Relaxed crystal structures

TaNbW2S8 (Pmm2), relaxed in r2SCAN+rVV10:
{"group": "Pmm2", "cell": {"a": 3.257, "b": 12.293, "c": 5.651}, "sites": [["Ta", "1a", 0, 0, 0], ["Nb", "1b", 0, 0.5, 0.3456], ["W", "1c", 0.5, 0, 0.508], ["W", "1d", 0.5, 0.5, 0.8352], ["S", "2g", 0, 0.1245, 0.3423], ["S", "2g", 0, 0.3757, 1.001], ["S", "2h", 0.5, 0.127, 0.8344], ["S", "2h", 0.5, 0.3725, 0.5118]]}

GeTaS4 (P3m1), relaxed in r2SCAN+rVV10:
{"group": "P3m1", "cell": {"a": 3.365, "c": 12.069}, "sites": [["Ta", "1a", 0, 0, 0], ["S", "1b", "1/3", "2/3", 0.1281], ["S", "1b", "1/3", "2/3", 0.8722], ["Ge", "1b", "1/3", "2/3", 0.4993], ["S", "1a", 0, 0, 0.3841], ["S", "1c", "2/3", "1/3", 0.6145]]}

PdTaVS6 (Cm), relaxed in r2SCAN+rVV10:
{"group": "Cm", "cell": {"a": 11.819, "b": 3.189, "c": 9.824, "beta": 115.41}, "sites": [["Pd", "2a", 0, 0, 0], ["Ta", "2a", 0.685, 0, 0.2959], ["V", "2a", 0.3203, 0, 0.7085], ["S", "2a", 0.0119, 0, 0.2463], ["S", "2a", 0.2199, 0, 0.127], ["S", "2a", 0.3418, 0, 0.4663], ["S", "2a", 0.9851, 0, 0.7575], ["S", "2a", 0.785, 0, 0.8658], ["S", "2a", 0.6691, 0, 0.551]]}

PdTaNbS6 (Cm), relaxed in r2SCAN+rVV10:
{"group": "Cm", "cell": {"a": 11.89, "b": 3.279, "c": 9.984, "beta": 115.76}, "sites": [["Pd", "2a", 0, 0, 0], ["Ta", "2a", 0.6852, 0, 0.2945], ["Nb", "2a", 0.3161, 0, 0.708], ["S", "2a", 0.0131, 0, 0.2414], ["S", "2a", 0.2175, 0, 0.128], ["S", "2a", 0.3405, 0, 0.4595], ["S", "2a", 0.9889, 0, 0.7603], ["S", "2a", 0.7829, 0, 0.8739], ["S", "2a", 0.6608, 0, 0.5407]]}

CoTaS4 (P21/m), relaxed in r2SCAN+rVV10:
{"group": "P2_1/m", "cell": {"a": 11.306, "b": 3.351, "c": 5.803, "beta": 89.36}, "sites": [["Co", "2e", 0.129, 0.25, 0.9951], ["Ta", "2e", 0.6544, 0.25, 0.0152], ["S", "2e", 0.2802, 0.25, 0.257], ["S", "2e", 0.9583, 0.25, 0.8078], ["S", "2e", 0.8122, 0.25, 0.2601], ["S", "2e", 0.4575, 0.25, 0.763]]}

CoSn2TaS8 (Pm), relaxed in r2SCAN+rVV10:
{"group": "Pm", "cell": {"a": 12.056, "b": 3.509, "c": 5.875, "beta": 89.61}, "sites": [["Co", "1a", 0.14, 0, 0.995], ["Ta", "1b", 0.344, 0.5, -0.0038], ["Sn", "1a", 0.6245, 0, 0.0215], ["Sn", "1b", 0.887, 0.5, 0.9978], ["S", "1a", 0.2828, 0, 0.2539], ["S", "1a", 0.9853, 0, 0.7624], ["S", "1a", 0.8001, 0, 0.261], ["S", "1a", 0.4435, 0, 0.7717], ["S", "1b", 0.7086, 0.5, 0.7576], ["S", "1b", 0.0683, 0.5, 0.2074], ["S", "1b", 0.1972, 0.5, 0.7514], ["S", "1b", 0.5253, 0.5, 0.2507]]}

CoSn2TaS8 (Pm), relaxed in r2SCAN+rVV10:
{"group": "Pm", "cell": {"a": 12.045, "b": 3.511, "c": 8.156, "beta": 133.54}, "sites": [["Co", "1a", 0.1375, 0, 0.995], ["Ta", "1b", 0.3338, 0.5, 0.9782], ["Sn", "1a", 0.6271, 0, 0.008], ["Sn", "1b", 0.8928, 0.5, 1.0118], ["S", "1a", 0.3985, 0, 0.2371], ["S", "1a", 0.8767, 0, 0.7754], ["S", "1a", 0.9191, 0, 0.2641], ["S", "1a", 0.3285, 0, 0.754], ["S", "1b", 0.5981, 0.5, 0.755], ["S", "1b", 0.1713, 0.5, 0.2127], ["S", "1b", 0.0737, 0.5, 0.7464], ["S", "1b", 0.6349, 0.5, 0.2343]]}

CoSn2TaS8 (P1), relaxed in r2SCAN+rVV10:
{"group": "P1", "cell": {"a": 6.036, "b": 7.135, "c": 5.892, "alpha": 90.33, "beta": 88.31, "gamma": 91.25}, "sites": [["Co", "1a", 0, 0.02, 0], ["Ta", "1a", 0.4476, 0.2351, 0.0103], ["Sn", "1a", -0.018, 0.5157, 0.0037], ["Sn", "1a", 0.5035, 0.7584, -0.0201], ["S", "1a", 0.2932, 0.0077, 0.2497], ["S", "1a", 0.3387, 0.4988, 0.2489], ["S", "1a", 0.8201, 0.2433, 0.2181], ["S", "1a", 0.8329, 0.7968, 0.2284], ["S", "1a", 0.6946, 0.0315, 0.7752], ["S", "1a", 0.6505, 0.4942, 0.746], ["S", "1a", 0.1595, 0.243, 0.7527], ["S", "1a", 0.1505, 0.7861, 0.7746]]}
